Relaxed structures from a DFT study of Cu substituting for Sc at the Σ5 (310)[001] symmetric tilt grain boundary in L12 Al3Sc

They can include metastable forms and reference structures, such as a clean host or a free molecule. Learned potentials proposed many of the starting structures, and made any amorphous part.

A periodic cell (Al132CuSc43), relaxed in r2SCAN with the first 24 atoms held:
176
Lattice="8.1732 0 0 4.0866 12.923 0 0 0 29.1493" pbc="T T T"
Al 3.065 8.679 0.652
Al 7.152 8.679 0.652
Al 3.065 2.18 0.864
Al 7.152 2.18 0.864
Al 1.022 0.281 1.239
Al 5.108 0.281 1.239
Al 5.108 6.674 1.205
Al 9.195 6.674 1.205
Al 3.065 4.714 1.862
Al 7.152 4.714 1.862
Sc 7.152 11.267 1.947
Sc 11.238 11.267 1.947
Al 3.065 8.885 27.265
Al 7.152 8.885 27.265
Al 3.065 2.257 27.366
Al 7.152 2.257 27.366
Sc 5.108 10.694 28.375
Sc 9.195 10.694 28.375
Al 7.152 12.734 28.604
Al 11.238 12.734 28.604
Sc 5.108 3.984 28.725
Sc 9.195 3.984 28.725
Al 3.065 6.12 28.768
Al 7.152 6.12 28.768
Al 5.108 9.312 2.433
Al 9.195 9.313 2.436
Al 1.023 2.921 2.506
Al 5.109 2.921 2.506
Sc 3.065 7.359 3.219
Sc 7.153 7.36 3.22
Al 3.066 0.923 3.258
Al 7.152 0.923 3.258
Al 5.109 5.432 3.856
Al 9.195 5.431 3.855
Al 5.108 11.91 3.854
Al 9.195 11.911 3.854
Sc 3.066 3.521 4.542
Sc 7.153 3.521 4.542
Al 7.151 9.952 4.494
Al 11.237 9.952 4.493
Al 1.022 1.569 5.159
Al 5.109 1.568 5.159
Al 5.109 8.018 5.152
Al 9.195 8.018 5.152
Al 3.065 6.085 5.82
Al 7.151 6.085 5.82
Sc 7.151 12.548 5.795
Sc 11.238 12.548 5.795
Al 5.108 10.602 6.443
Al 9.195 10.602 6.443
Al 5.109 4.155 6.476
Al 9.195 4.154 6.477
Al 3.065 2.208 7.118
Al 7.151 2.208 7.117
Sc 3.064 8.66 7.115
Sc 7.151 8.66 7.115
Al 1.021 0.273 7.742
Al 5.108 0.273 7.742
Al 5.107 6.725 7.751
Al 9.195 6.723 7.753
Sc 3.064 4.787 8.431
Sc 7.15 4.788 8.431
Al 7.15 11.25 8.377
Al 11.238 11.25 8.378
Al 9.194 9.3 9.049
Al 1.021 2.849 9.075
Al 5.107 2.851 9.08
Al 5.107 9.296 9.052
Sc 3.064 0.899 9.685
Sc 7.15 0.898 9.684
Al 7.152 7.363 9.749
Al 3.063 7.361 9.753
Al 5.107 11.904 10.315
Al 9.193 11.903 10.315
Al 5.104 5.464 10.371
Al 9.196 5.457 10.376
Sc 7.151 9.96 10.921
Sc 11.237 9.959 10.921
Al 3.052 3.445 11.037
Al 7.16 3.442 11.032
Al 1.022 1.529 11.667
Al 5.107 1.527 11.668
Al 5.109 8.066 11.776
Al 9.194 8.065 11.783
Al 7.15 12.481 12.33
Al 11.237 12.48 12.33
Sc 3.069 6.031 12.379
Sc 7.148 6.03 12.35
Al 5.111 4.047 12.713
Al 9.191 4.053 12.74
Al 5.106 10.661 12.809
Al 9.193 10.665 12.803
Sc 3.057 2.237 13.834
Sc 7.157 2.231 13.821
Al 1.023 0.184 14.037
Al 5.107 0.179 14.043
Al 5.144 6.788 14.201
Al 9.177 6.792 14.181
Sc 3.051 8.914 14.174
Sc 7.162 8.921 14.178
Al 5.143 4.239 15.249
Al 9.202 4.306 15.344
Al 5.104 10.738 15.461
Al 9.19 10.713 15.458
Al 3.076 6.252 15.731
Al 7.191 6.225 15.849
Al 7.156 12.644 15.827
Al 11.24 12.637 15.819
Al 5.112 8.206 16.446
Sc 1.011 1.647 16.512
Sc 5.135 1.646 16.526
Al 9.205 8.136 16.477
Al 3.106 3.543 16.97
Al 7.183 3.659 17.064
Al 7.152 9.981 17.082
Al 11.232 9.982 17.081
Cu 1.766 5.469 17.721
Sc 5.084 5.569 17.793
Al 5.116 12.007 17.829
Al 9.196 12.005 17.833
Al 3.064 1.031 18.42
Al 7.165 1.025 18.427
Al 7.215 7.419 18.393
Al 3.046 7.496 18.424
Al 1.032 3.079 19.011
Al 5.115 2.987 19.062
Sc 5.112 9.401 19.107
Sc 9.191 9.42 19.114
Al 7.197 4.925 19.662
Al 7.151 11.358 19.724
Al 11.242 11.358 19.725
Al 3.067 4.904 19.757
Al 9.19 6.788 20.299
Sc 1.025 0.384 20.358
Sc 5.112 0.395 20.356
Al 5.114 6.828 20.37
Al 3.059 2.336 20.999
Al 7.163 2.342 20.998
Al 3.053 8.759 21.03
Al 7.163 8.765 21.028
Sc 5.112 4.264 21.69
Sc 9.192 4.258 21.708
Al 5.109 10.715 21.679
Al 9.199 10.715 21.679
Al 3.054 6.201 22.304
Al 7.161 6.196 22.303
Al 7.154 12.653 22.302
Al 11.241 12.655 22.302
Al 1.023 1.677 22.937
Al 5.111 1.676 22.94
Sc 5.108 8.127 22.969
Sc 9.193 8.137 22.994
Al 3.068 3.629 23.618
Al 7.15 3.63 23.618
Al 7.149 10.075 23.631
Al 11.242 10.074 23.633
Sc 5.11 12.034 24.245
Sc 9.197 12.024 24.246
Al 5.11 5.567 24.317
Al 9.196 5.566 24.313
Al 3.068 1.023 24.875
Al 7.152 1.023 24.874
Al 3.069 7.46 24.933
Al 7.15 7.456 24.933
Sc 1.022 2.966 25.482
Sc 5.109 2.964 25.481
Al 5.109 9.482 25.583
Al 9.194 9.483 25.587
Al 7.152 11.401 26.224
Al 11.238 11.4 26.223
Al 3.067 4.86 26.339
Al 7.149 4.86 26.34
Al 1.022 0.444 26.893
Al 5.109 0.444 26.895
Sc 5.108 6.899 26.947
Sc 9.195 6.898 26.936

A slab (Al132CuSc43), relaxed in r2SCAN with the first 24 atoms held:
176
Lattice="8.1732 0 0 4.0866 12.923 0 0 0 42.1" pbc="T T F"
Al 3.065 2.261 19.645
Al 7.152 2.261 19.645
Al 3.065 8.894 19.55
Al 7.152 8.894 19.55
Sc 5.108 10.706 20.662
Sc 9.195 10.706 20.662
Al 7.152 12.741 20.888
Al 11.238 12.741 20.888
Sc 5.108 3.992 20.997
Sc 9.195 3.992 20.997
Al 3.065 6.126 21.046
Al 7.152 6.126 21.046
Al 3.065 8.679 22.084
Al 7.152 8.679 22.084
Al 3.065 2.187 22.296
Al 7.152 2.187 22.296
Al 5.108 6.667 22.637
Al 9.195 6.667 22.637
Al 1.022 0.276 22.675
Al 5.108 0.276 22.675
Al 3.065 4.716 23.289
Al 7.152 4.716 23.289
Sc 7.152 11.261 23.374
Sc 11.238 11.261 23.374
Al 5.04 6.839 6.509
Al 9.262 6.841 6.51
Sc 7.15 9.01 6.646
Cu 3.067 8.591 7.291
Al 5.077 4.347 7.466
Al 9.223 4.348 7.467
Al 4.968 10.717 7.536
Al 9.34 10.715 7.536
Al 7.154 12.376 7.969
Al 7.153 6.33 8.146
Al 11.239 12.551 8.122
Al 3.066 6.248 8.24
Sc 1.063 1.654 8.59
Sc 5.071 1.655 8.59
Al 5.141 8.228 8.829
Al 9.158 8.229 8.828
Al 7.15 3.643 9.242
Al 3.063 3.645 9.314
Al 7.153 10.046 9.398
Al 11.24 10.061 9.452
Al 5.12 11.992 10.015
Al 9.185 11.993 10.011
Sc 5.122 5.613 10.148
Sc 9.182 5.614 10.149
Al 3.066 1.021 10.606
Al 7.152 1.015 10.579
Al 3.066 7.51 10.772
Al 7.154 7.515 10.779
Al 1.015 2.966 11.281
Al 5.121 2.965 11.28
Sc 5.108 9.427 11.463
Sc 9.197 9.428 11.463
Al 3.066 4.883 12.014
Al 7.153 4.888 12.018
Al 7.152 11.375 11.996
Al 11.24 11.385 11.99
Sc 1.022 0.383 12.596
Sc 5.11 0.382 12.595
Al 5.11 6.841 12.717
Al 9.196 6.841 12.717
Al 3.066 2.321 13.249
Al 7.153 2.319 13.26
Al 3.064 8.793 13.365
Al 7.152 8.786 13.366
Sc 5.112 4.249 13.963
Sc 9.194 4.249 13.964
Al 5.109 10.74 13.974
Al 9.196 10.739 13.975
Al 3.067 6.194 14.627
Al 7.153 6.195 14.626
Al 7.153 12.67 14.571
Al 11.239 12.672 14.572
Al 1.026 1.678 15.208
Al 5.107 1.677 15.209
Sc 5.109 8.145 15.296
Sc 9.196 8.145 15.296
Al 3.066 3.627 15.898
Al 7.152 3.625 15.898
Al 7.153 10.09 15.93
Al 11.239 10.089 15.932
Sc 5.109 12.04 16.531
Sc 9.196 12.04 16.531
Al 5.111 5.563 16.607
Al 9.193 5.563 16.607
Al 7.152 1.031 17.15
Al 3.065 1.03 17.151
Al 3.066 7.457 17.229
Al 7.152 7.458 17.229
Sc 1.023 2.964 17.763
Sc 5.108 2.964 17.764
Al 5.109 9.494 17.878
Al 9.195 9.494 17.878
Al 7.153 11.412 18.508
Al 11.239 11.413 18.508
Al 3.066 4.863 18.621
Al 7.152 4.864 18.62
Al 1.022 0.452 19.177
Al 5.109 0.452 19.177
Sc 5.109 6.908 19.226
Sc 9.195 6.908 19.226
Al 1.021 2.923 23.93
Al 5.107 2.923 23.929
Al 5.109 9.308 23.863
Al 9.195 9.308 23.864
Sc 3.065 7.354 24.644
Sc 7.152 7.353 24.644
Al 3.064 0.915 24.686
Al 7.151 0.916 24.686
Al 5.108 5.429 25.287
Al 9.194 5.429 25.287
Al 5.109 11.904 25.281
Al 9.196 11.904 25.281
Al 7.152 9.946 25.919
Al 11.239 9.946 25.919
Sc 3.063 3.516 25.958
Sc 7.15 3.516 25.958
Al 1.021 1.565 26.587
Al 5.107 1.565 26.587
Al 5.108 8.012 26.576
Al 9.195 8.012 26.576
Al 3.063 6.079 27.248
Al 7.15 6.079 27.248
Sc 7.152 12.541 27.221
Sc 11.239 12.541 27.222
Al 5.107 4.146 27.904
Al 9.194 4.146 27.904
Al 5.108 10.597 27.869
Al 9.195 10.597 27.869
Al 3.064 2.208 28.545
Al 7.15 2.208 28.545
Sc 3.065 8.655 28.533
Sc 7.152 8.655 28.533
Al 1.022 0.277 29.17
Al 5.109 0.277 29.17
Al 5.108 6.727 29.181
Al 9.194 6.727 29.181
Al 7.152 11.25 29.813
Al 11.239 11.25 29.813
Sc 3.064 4.791 29.867
Sc 7.151 4.791 29.867
Al 1.022 2.85 30.499
Al 5.109 2.85 30.499
Al 5.108 9.301 30.47
Al 9.194 9.301 30.47
Sc 3.065 0.907 31.115
Sc 7.152 0.907 31.115
Al 3.064 7.376 31.182
Al 7.151 7.376 31.182
Al 5.109 11.907 31.744
Al 9.195 11.907 31.744
Al 5.108 5.422 31.835
Al 9.195 5.422 31.835
Sc 7.152 9.974 32.37
Sc 11.239 9.974 32.37
Al 3.064 3.471 32.479
Al 7.151 3.471 32.479
Al 1.022 1.52 33.118
Al 5.108 1.52 33.118
Al 5.107 8.034 33.09
Al 9.194 8.034 33.09
Sc 3.064 6.076 33.78
Sc 7.151 6.076 33.779
Al 7.152 12.477 33.858
Al 11.238 12.477 33.858
Al 5.108 4.102 34.297
Al 9.195 4.102 34.297
Al 5.11 10.725 34.256
Al 9.197 10.725 34.256
Sc 3.064 2.188 35.086
Sc 7.151 2.188 35.086
Al 1.02 0.213 35.593
Al 5.106 0.213 35.593

A slab (Al132CuSc43), relaxed in r2SCAN with the first 24 atoms held:
176
Lattice="8.1732 0 0 4.0866 12.923 0 0 0 42.1" pbc="T T F"
Al 3.065 2.261 19.645
Al 7.152 2.261 19.645
Al 3.065 8.894 19.55
Al 7.152 8.894 19.55
Sc 5.108 10.706 20.662
Sc 9.195 10.706 20.662
Al 7.152 12.741 20.888
Al 11.238 12.741 20.888
Sc 5.108 3.992 20.997
Sc 9.195 3.992 20.997
Al 3.065 6.126 21.046
Al 7.152 6.126 21.046
Al 3.065 8.679 22.084
Al 7.152 8.679 22.084
Al 3.065 2.187 22.296
Al 7.152 2.187 22.296
Al 5.108 6.667 22.637
Al 9.195 6.667 22.637
Al 1.022 0.276 22.675
Al 5.108 0.276 22.675
Al 3.065 4.716 23.289
Al 7.152 4.716 23.289
Sc 7.152 11.261 23.374
Sc 11.238 11.261 23.374
Al 5.108 6.75 6.494
Al 9.195 6.75 6.494
Sc 3.065 8.952 6.646
Sc 7.15 8.952 6.646
Al 5.105 4.301 7.476
Al 9.191 4.301 7.476
Al 5.11 10.806 7.561
Al 9.197 10.808 7.558
Al 7.152 12.478 8.048
Al 11.239 12.478 8.048
Al 3.066 6.316 8.169
Al 7.153 6.316 8.169
Sc 1.024 1.638 8.607
Sc 5.111 1.638 8.607
Al 5.105 8.257 8.774
Al 9.192 8.257 8.774
Al 3.063 3.64 9.277
Al 7.15 3.64 9.277
Al 7.153 10.037 9.412
Al 11.239 10.037 9.412
Al 5.109 11.981 10.047
Al 9.195 11.981 10.046
Sc 5.109 5.611 10.134
Sc 9.195 5.611 10.134
Al 3.065 1.012 10.6
Al 7.152 1.012 10.6
Al 3.066 7.519 10.752
Al 7.153 7.519 10.752
Al 1.024 2.969 11.285
Al 5.111 2.969 11.285
Sc 5.109 9.42 11.467
Sc 9.196 9.42 11.467
Al 3.066 4.885 12.008
Al 7.152 4.885 12.008
Al 7.153 11.374 11.991
Al 11.239 11.374 11.991
Sc 1.023 0.382 12.596
Sc 5.109 0.382 12.596
Al 5.109 6.838 12.707
Al 9.196 6.838 12.707
Al 3.066 2.325 13.254
Al 7.152 2.324 13.254
Al 3.065 8.787 13.363
Al 7.151 8.787 13.363
Sc 5.109 4.253 13.965
Sc 9.196 4.253 13.965
Al 5.11 10.739 13.974
Al 9.197 10.739 13.974
Al 3.066 6.196 14.622
Al 7.153 6.196 14.622
Al 7.153 12.67 14.571
Al 11.239 12.67 14.57
Al 1.022 1.68 15.209
Al 5.109 1.68 15.209
Sc 5.109 8.145 15.29
Sc 9.196 8.145 15.29
Al 3.066 3.627 15.897
Al 7.152 3.627 15.897
Al 7.152 10.089 15.928
Al 11.239 10.089 15.928
Sc 5.109 12.041 16.53
Sc 9.196 12.041 16.53
Al 5.109 5.564 16.607
Al 9.195 5.564 16.607
Al 3.065 1.032 17.149
Al 7.152 1.031 17.149
Al 3.065 7.459 17.227
Al 7.152 7.459 17.227
Sc 1.022 2.965 17.763
Sc 5.109 2.965 17.763
Al 5.109 9.494 17.877
Al 9.196 9.494 17.877
Al 7.153 11.413 18.507
Al 11.239 11.413 18.507
Al 3.066 4.865 18.62
Al 7.152 4.865 18.62
Al 1.022 0.453 19.177
Al 5.108 0.453 19.177
Sc 5.109 6.909 19.226
Sc 9.195 6.909 19.225
Al 1.021 2.925 23.929
Al 5.107 2.925 23.928
Al 5.109 9.308 23.866
Al 9.196 9.307 23.866
Sc 3.065 7.354 24.646
Sc 7.151 7.354 24.646
Al 3.064 0.915 24.686
Al 7.151 0.913 24.686
Al 5.109 5.432 25.29
Al 9.194 5.432 25.29
Al 5.108 11.899 25.282
Al 9.196 11.899 25.282
Al 7.152 9.942 25.925
Al 11.238 9.943 25.923
Sc 3.064 3.519 25.956
Sc 7.15 3.518 25.951
Al 1.02 1.564 26.58
Al 5.108 1.564 26.58
Al 5.109 8.012 26.584
Al 9.195 8.012 26.584
Al 3.064 6.084 27.249
Sc 7.152 12.536 27.221
Sc 11.238 12.535 27.223
Al 7.151 6.081 27.255
Al 5.111 4.153 27.898
Al 9.19 4.153 27.899
Al 5.107 10.591 27.876
Al 9.195 10.591 27.876
Al 3.064 2.21 28.531
Al 7.151 2.213 28.529
Sc 3.065 8.647 28.545
Sc 7.152 8.653 28.549
Al 1.025 0.271 29.156
Al 5.106 0.271 29.156
Al 5.11 6.731 29.205
Al 9.193 6.73 29.204
Sc 3.065 4.802 29.846
Al 7.152 11.245 29.816
Al 11.239 11.234 29.828
Sc 7.151 4.792 29.883
Al 1.021 2.857 30.487
Al 5.111 2.857 30.486
Al 5.1 9.294 30.506
Al 9.201 9.294 30.504
Sc 3.065 0.911 31.078
Sc 7.152 0.906 31.064
Al 3.065 7.384 31.211
Al 7.152 7.366 31.213
Al 5.103 11.914 31.739
Al 9.202 11.914 31.738
Al 5.1 5.405 31.863
Al 9.203 5.405 31.863
Al 3.064 3.504 32.427
Sc 7.152 9.972 32.385
Al 7.152 3.459 32.488
Sc 11.237 10.007 32.453
Al 0.975 1.536 33.059
Al 5.159 1.535 33.06
Al 5.124 8.024 33.127
Al 9.177 8.022 33.123
Sc 7.15 5.992 33.822
Sc 3.065 6.103 33.805
Al 7.151 12.489 33.785
Al 11.239 12.563 33.874
Al 5.131 10.843 34.294
Al 9.173 10.847 34.293
Cu 3.066 1.972 34.403
Al 4.984 4.003 34.371
Al 9.319 4.003 34.371
Sc 7.152 2.254 35.143
Al 1.156 0.45 35.589
Al 4.972 0.454 35.59

A slab (Al132CuSc43), relaxed in r2SCAN with the first 24 atoms held:
176
Lattice="8.1732 0 0 4.0866 12.923 0 0 0 42.1" pbc="T T F"
Al 3.065 2.261 19.645
Al 7.152 2.261 19.645
Al 3.065 8.894 19.55
Al 7.152 8.894 19.55
Sc 5.108 10.706 20.662
Sc 9.195 10.706 20.662
Al 7.152 12.741 20.888
Al 11.238 12.741 20.888
Sc 5.108 3.992 20.997
Sc 9.195 3.992 20.997
Al 3.065 6.126 21.046
Al 7.152 6.126 21.046
Al 3.065 8.679 22.084
Al 7.152 8.679 22.084
Al 3.065 2.187 22.296
Al 7.152 2.187 22.296
Al 5.108 6.667 22.637
Al 9.195 6.667 22.637
Al 1.022 0.276 22.675
Al 5.108 0.276 22.675
Al 3.065 4.716 23.289
Al 7.152 4.716 23.289
Sc 7.152 11.261 23.374
Sc 11.238 11.261 23.374
Al 5.108 6.747 6.495
Al 9.195 6.751 6.496
Sc 3.066 8.951 6.646
Sc 7.149 8.951 6.646
Al 5.104 4.299 7.478
Al 9.191 4.301 7.477
Al 5.11 10.805 7.563
Al 9.196 10.81 7.556
Al 7.151 12.477 8.049
Al 11.241 12.477 8.049
Al 3.066 6.316 8.17
Al 7.153 6.316 8.17
Sc 1.024 1.638 8.608
Sc 5.111 1.636 8.608
Al 5.105 8.255 8.775
Al 9.192 8.257 8.775
Al 3.063 3.639 9.278
Al 7.149 3.639 9.278
Al 7.153 10.036 9.412
Al 11.239 10.036 9.412
Al 5.109 11.98 10.048
Al 9.195 11.979 10.046
Sc 5.108 5.611 10.135
Sc 9.195 5.61 10.136
Al 3.065 1.011 10.601
Al 7.152 1.011 10.601
Al 3.066 7.518 10.753
Al 7.153 7.518 10.753
Al 1.024 2.967 11.286
Al 5.111 2.967 11.285
Sc 5.109 9.419 11.469
Sc 9.196 9.419 11.468
Al 3.066 4.884 12.009
Al 7.153 4.884 12.009
Al 7.152 11.373 11.992
Al 11.239 11.373 11.992
Sc 1.023 0.381 12.597
Sc 5.109 0.381 12.596
Al 5.11 6.837 12.708
Al 9.196 6.837 12.708
Al 3.066 2.323 13.254
Al 7.153 2.323 13.254
Al 3.064 8.786 13.364
Al 7.151 8.786 13.364
Sc 5.109 4.252 13.965
Sc 9.196 4.252 13.966
Al 5.11 10.738 13.975
Al 9.197 10.738 13.975
Al 3.066 6.195 14.623
Al 7.153 6.195 14.623
Al 7.153 12.669 14.571
Al 11.239 12.669 14.571
Al 1.022 1.679 15.209
Al 5.109 1.679 15.209
Sc 5.109 8.145 15.291
Sc 9.196 8.144 15.292
Al 3.066 3.627 15.897
Al 7.152 3.627 15.898
Al 7.152 10.089 15.929
Al 11.239 10.088 15.929
Sc 5.109 12.04 16.53
Sc 9.196 12.04 16.53
Al 5.109 5.564 16.608
Al 9.196 5.564 16.608
Al 3.065 1.031 17.149
Al 7.152 1.031 17.149
Al 3.065 7.459 17.228
Al 7.152 7.459 17.228
Sc 1.022 2.964 17.763
Sc 5.109 2.964 17.763
Al 5.109 9.494 17.878
Al 9.196 9.494 17.878
Al 7.153 11.413 18.507
Al 11.239 11.412 18.507
Al 3.066 4.864 18.621
Al 7.152 4.864 18.621
Al 1.022 0.452 19.177
Al 5.109 0.453 19.177
Sc 5.109 6.909 19.226
Sc 9.196 6.909 19.226
Al 1.021 2.921 23.929
Al 5.107 2.921 23.93
Al 5.109 9.309 23.865
Al 9.196 9.309 23.865
Sc 3.065 7.355 24.645
Sc 7.151 7.354 24.639
Al 3.064 0.913 24.689
Al 7.15 0.914 24.687
Al 5.108 5.429 25.285
Al 9.194 5.429 25.286
Al 5.111 11.901 25.284
Al 9.194 11.901 25.284
Al 7.151 9.946 25.924
Al 11.238 9.947 25.916
Sc 3.063 3.514 25.959
Sc 7.15 3.514 25.959
Al 1.02 1.56 26.59
Al 5.107 1.56 26.589
Al 5.112 8.014 26.575
Al 9.191 8.015 26.575
Al 3.064 6.081 27.242
Al 7.15 6.082 27.243
Sc 7.152 12.539 27.229
Sc 11.238 12.531 27.224
Al 5.105 4.143 27.895
Al 9.194 4.142 27.895
Al 5.111 10.596 27.879
Al 9.19 10.596 27.878
Al 3.063 2.201 28.545
Al 7.151 2.199 28.544
Sc 3.064 8.664 28.516
Sc 7.15 8.649 28.555
Al 1.022 0.272 29.179
Al 5.108 0.272 29.18
Al 5.106 6.729 29.182
Al 9.195 6.729 29.182
Sc 3.064 4.782 29.839
Sc 7.15 4.783 29.84
Al 7.151 11.237 29.843
Al 11.238 11.255 29.816
Al 1.021 2.851 30.5
Al 5.108 2.851 30.501
Al 5.104 9.291 30.49
Al 9.195 9.289 30.49
Sc 3.064 0.903 31.126
Sc 7.151 0.927 31.131
Al 3.063 7.395 31.136
Al 7.149 7.356 31.19
Al 5.125 5.421 31.814
Al 9.177 5.42 31.814
Al 5.116 11.906 31.768
Al 9.186 11.905 31.768
Sc 7.151 9.916 32.448
Sc 11.238 10.006 32.351
Al 3.063 3.471 32.485
Al 7.151 3.514 32.478
Al 1.029 1.572 33.125
Al 5.101 1.573 33.126
Al 4.979 7.943 33.117
Al 9.319 7.942 33.125
Cu 3.064 5.925 33.178
Sc 7.149 6.099 33.809
Al 11.239 12.52 33.843
Al 7.152 12.458 33.91
Al 5.003 4.24 34.317
Al 9.297 4.24 34.316
Al 5.066 10.739 34.276
Al 9.239 10.74 34.275
Sc 3.063 2.189 35.108
Sc 7.153 2.298 35.083
Al 0.984 0.26 35.591
Al 5.144 0.261 35.592
